Relaxed surfaces of N7Al7Au2 (P3m1)

Miller indices refer to the conventional cell with roughly a = 3.1 Å, c = 22.0 Å. A slab's termination, or an adsorbate's site, needn't be the most stable one. Unless it was free, the lattice is the bulk crystal's, which may come from another functional.

A (0001) slab (7 Al, 2 Au and 7 N atoms), relaxed in r2SCAN with the first 10 atoms held:
16
Lattice="3.0996 0 0 -1.5498 2.6844 0 0 0 34.0841" pbc="T T F"
N 0 1.79 11.685
Al 0 0 12.258
N 0 0 14.169
Al 0 1.79 14.744
N 0 1.79 16.655
Al 0 0 17.23
N 0 0 19.141
Al 0 1.79 19.716
N 0 1.79 21.628
Al 0 0 22.203
Au 0 0 7.101
N 0 0 9.271
Al 0 1.79 9.765
N 0 0 24.112
Al 0 1.79 24.736
Au 1.55 0.895 26.879

A (0001) slab (14 Al, 4 Au and 14 N atoms), relaxed in r2SCAN with the first 24 atoms held:
32
Lattice="3.0996 0 0 0 5.3687 0 0 0 36.2862" pbc="T T F"
N 0 0 11.462
N 1.55 2.684 11.462
Al 0 1.79 11.967
Al 1.55 4.474 11.967
N 0 1.79 13.887
N 1.55 4.474 13.887
Al 0 0 14.46
Al 1.55 2.684 14.46
N 0 0 16.371
N 1.55 2.684 16.371
Al 0 1.79 16.946
Al 1.55 4.474 16.946
N 0 1.79 18.857
N 1.55 4.474 18.857
Al 0 0 19.432
Al 1.55 2.684 19.432
N 0 0 21.343
N 1.55 2.684 21.343
Al 0 1.79 21.918
Al 1.55 4.474 21.918
N 0 1.79 23.83
N 1.55 4.474 23.83
Al 0 0 24.405
Al 1.55 2.684 24.405
Au 1.55 0.909 7.209
Au 1.55 2.56 9.329
Au 0 5.358 9.3
N 1.55 2.672 26.263
N 0 0.012 26.41
Al 0 1.836 26.861
Al 1.55 4.411 27.006
Au 0 3.358 28.936
